Relaxed structures from a DFT study of the aqueous cleavage of the Si-O bond of Si(OH)2-O in the ring Si(OH)2O(SiH2O) (a cluster model of strained SiO2) by water (helped by H3PO4); 3 further explicit waters

They can include metastable forms and fragments. Learned potentials proposed many of the starting structures.

The reactants' complex (15 H, 12 O, 1 P and 2 Si atoms, singlet), relaxed in B3LYP-D4 in a continuum of water:
30
pbc="F F F"
O -1.793 1.357 -0.737
Si -0.277 1.421 -1.259
O 0.824 1.239 -0.084
O 0.124 0.395 -2.534
Si 0.368 1.708 -3.575
O -0.039 2.719 -2.286
O -0.598 0.033 3.131
O 0.897 -1.928 2.493
P 1.213 -2.261 1
O 2.06 -1.084 0.367
O -0.197 -2.234 0.284
O 1.96 -3.531 0.87
O 0.613 2.394 2.277
O -2.279 -0.555 1.029
O -0.198 -2.302 -2.279
H -2.045 0.669 -0.053
H 0.726 1.703 0.8
H -0.598 1.755 -4.683
H 1.768 1.847 -4.007
H -0.18 0.891 2.9
H -1.338 -0.071 2.491
H 0.315 -1.105 2.721
H 1.587 -0.217 0.223
H -0.177 -2.301 -0.741
H 1.472 2.633 2.663
H 0.079 3.205 2.309
H -1.654 -1.268 0.765
H -3.16 -0.958 1.057
H 0.562 -2.793 -2.631
H -0.034 -1.358 -2.512

The products' complex (15 H, 12 O, 1 P and 2 Si atoms, singlet), relaxed in B3LYP-D4 in a continuum of water:
30
pbc="F F F"
O 3.011 2.978 -1.286
Si 1.897 2.016 -0.583
O 2.477 1.509 0.849
O 0.482 2.807 -0.414
Si -1.082 2.76 0.088
O -1.393 1.346 0.873
O -0.65 0.448 -2.765
O -0.345 -3.434 -0.421
P -0.029 -1.959 -0.032
O -1.064 -0.957 -0.439
O 1.359 -1.721 -0.724
O 0.187 -2.002 1.525
O 1.678 0.735 -1.584
O 0.581 0.391 2.501
O -2.444 -4.53 0.6
H 3.33 3.757 -0.805
H 1.86 1.091 1.498
H -1.298 3.836 1.074
H -1.947 2.912 -1.1
H -0.927 -0.144 -2.026
H -0.646 -0.11 -3.557
H -1.18 -3.845 -0.003
H -1.329 0.487 0.367
H -0.221 0.842 2.142
H 1.54 -0.776 -1.028
H 0.854 0.714 -2.159
H 0.35 -1.106 1.964
H 0.583 0.536 3.46
H -2.394 -4.572 1.569
H -3.243 -4.01 0.415

An intermediate (15 H, 12 O, 1 P and 2 Si atoms, singlet), relaxed in B3LYP-D4 in a continuum of water:
30
pbc="F F F"
O -1.444 -0.802 -1.193
Si 0.209 -0.987 -1.398
O 0.875 -2.514 -1.238
O 0.129 -1.095 -3.205
Si 0.962 0.301 -3.434
O 1.101 0.459 -1.765
O -1.885 1.481 0.273
O 1.308 -0.64 2.687
P 0.586 -1.426 1.648
O 1.301 -2.806 1.348
O -0.86 -1.851 2.103
O 0.486 -0.669 0.308
O 0.552 2.36 -0.083
O -2.332 0.21 2.682
O 1.796 1.932 2.075
H -1.949 -0.864 -2.018
H 1.083 2.188 0.801
H 2.273 0.15 -4.097
H 0.19 1.407 -4.039
H 2.754 2.041 1.965
H -0.42 2.129 0.099
H -3.275 0.002 2.777
H -1.463 -1.072 2.362
H 1.66 0.977 2.324
H -1.848 0.669 -0.295
H 0.857 1.668 -0.763
H -2.263 0.746 1.855
H -2.597 2.031 -0.091
H 0.959 -3.024 -2.057
H 1.256 -3.001 0.371

An intermediate (15 H, 12 O, 1 P and 2 Si atoms, singlet), relaxed in B3LYP-D4 in a continuum of water:
30
pbc="F F F"
O 1.252 0.839 0.014
Si 1.206 0.064 1.486
O 2.554 0.153 2.445
O -0.165 -0.911 1.834
Si -1.001 0.317 2.629
O 0.269 1.323 2.353
O -1.484 -2.268 -0.098
O -1.101 1.919 -2.665
P -1.028 0.348 -2.599
O -1.878 0.001 -1.322
O 0.468 -0.065 -2.291
O -1.479 -0.261 -3.867
O -0.196 3.114 -0.472
O 0.958 -2.661 -1.25
O 1.994 -1.445 0.733
H 0.794 1.713 -0.017
H 2.519 0.865 3.1
H -1.253 0 4.05
H -2.255 0.677 1.937
H -1.048 -1.905 0.714
H -2.239 -2.8 0.195
H -0.791 2.403 -1.842
H -1.765 -0.917 -0.91
H 0.822 0.255 -1.396
H -0.871 3.326 0.194
H 0.282 3.945 -0.628
H 0.033 -2.771 -0.93
H 0.88 -1.932 -1.897
H 2.951 -1.388 0.573
H 1.571 -1.939 -0.075
